Relaxed crystal structures

Ca5Cu2Cd (I4/mcm), relaxed in PBE:
{"group": "I4/mcm", "cell": {"a": 7.936, "c": 14.73}, "sites": [["Ca", "4c", 0, 0, 0], ["Ca", "16l", 0.1687, 0.6687, 0.1393], ["Cd", "4a", 0, 0, 0.25], ["Cu", "8h", 0.3866, 0.8866, 0]]}

CaMgCu (Pnma), relaxed in PBE:
{"group": "Pnma", "cell": {"a": 7.334, "b": 4.358, "c": 8.637}, "sites": [["Ca", "4c", 0.0339, 0.25, 0.6754], ["Mg", "4c", 0.1393, 0.25, 0.0592], ["Cu", "4c", 0.2689, 0.25, 0.3718]]}

Ca3Ni7Cu2 (R-3m), relaxed in PBE:
{"group": "R-3m", "cell": {"a": 5.029, "c": 24.447}, "sites": [["Ca", "3a", 0, 0, 0], ["Ca", "6c", 0, 0, 0.1406], ["Ni", "3b", 0, 0, 0.5], ["Cu", "6c", 0, 0, 0.3328], ["Ni", "18h", 0.4992, 0.5008, 0.0824]]}

Ca2LaCu (Pnma), relaxed in PBE:
{"group": "Pnma", "cell": {"a": 7.433, "b": 10.605, "c": 6.538}, "sites": [["La", "4c", 0.0371, 0.25, 0.8551], ["Ca", "8d", 0.1776, 0.0656, 0.329], ["Cu", "4c", 0.8861, 0.25, 0.4381]]}

Ca2Ni6Cu (R-3m), relaxed in PBE:
{"group": "R-3m", "cell": {"a": 4.996, "c": 36.24}, "sites": [["Ca", "6c", 0, 0, 0.0514], ["Ca", "6c", 0, 0, 0.1483], ["Ni", "3b", 0, 0, 0.5], ["Cu", "6c", 0, 0, 0.2782], ["Ni", "6c", 0, 0, 0.3879], ["Ni", "9e", 0.5, 0, 0], ["Ni", "18h", 0.4987, 0.5013, 0.1097]]}

Ca3Cu (Pnma), relaxed in PBE:
{"group": "Pnma", "cell": {"a": 7.689, "b": 9.996, "c": 6.762}, "sites": [["Ca", "4c", 0.0385, 0.25, 0.8528], ["Ca", "8d", 0.1755, 0.0659, 0.3352], ["Cu", "4c", 0.8792, 0.25, 0.4487]]}

Ca6LaCu3 (P63mc), relaxed in PBE:
{"group": "P6_3mc", "cell": {"a": 10.35, "c": 6.676}, "sites": [["La", "2b", "1/3", "2/3", 0.03], ["Ca", "6c", 0.1252, 0.8748, 0.2447], ["Ca", "6c", 0.5422, 0.4578, 0.048], ["Cu", "6c", 0.8102, 0.1898, 0.3239]]}

BaCa3Cu (Cmcm), relaxed in PBE:
{"group": "Cmcm", "cell": {"a": 4.216, "b": 43.253, "c": 4.267}, "sites": [["Ca", "4c", 0, 0.0341, 0.25], ["Ba", "4c", 0, 0.4005, 0.25], ["Ca", "4c", 0, 0.1678, 0.25], ["Ca", "4c", 0, 0.277, 0.25], ["Cu", "4c", 0, 0.4841, 0.25]]}

SrCa3Cu (Cmcm), relaxed in PBE:
{"group": "Cmcm", "cell": {"a": 4.189, "b": 41.858, "c": 4.241}, "sites": [["Ca", "4c", 0, 0.0358, 0.25], ["Sr", "4c", 0, 0.4008, 0.25], ["Ca", "4c", 0, 0.1644, 0.25], ["Ca", "4c", 0, 0.2784, 0.25], ["Cu", "4c", 0, 0.4835, 0.25]]}

BaCa3Cu (Cmcm), relaxed in PBE:
{"group": "Cmcm", "cell": {"a": 4.195, "b": 44.06, "c": 4.226}, "sites": [["Ca", "4c", 0, 0.0345, 0.25], ["Ca", "4c", 0, 0.4119, 0.25], ["Ca", "4c", 0, 0.1436, 0.25], ["Ba", "4c", 0, 0.2891, 0.25], ["Cu", "4c", 0, 0.4842, 0.25]]}

BaCa6Cu (Cmcm), relaxed in PBE:
{"group": "Cmcm", "cell": {"a": 4.166, "b": 73.513, "c": 4.2}, "sites": [["Ca", "4c", 0, 0.0204, 0.25], ["Ba", "4c", 0, 0.4404, 0.25], ["Ca", "4c", 0, 0.1004, 0.25], ["Ca", "4c", 0, 0.366, 0.25], ["Ca", "4c", 0, 0.167, 0.25], ["Ca", "4c", 0, 0.2998, 0.25], ["Ca", "4c", 0, 0.2334, 0.25], ["Cu", "4c", 0, 0.4905, 0.25]]}
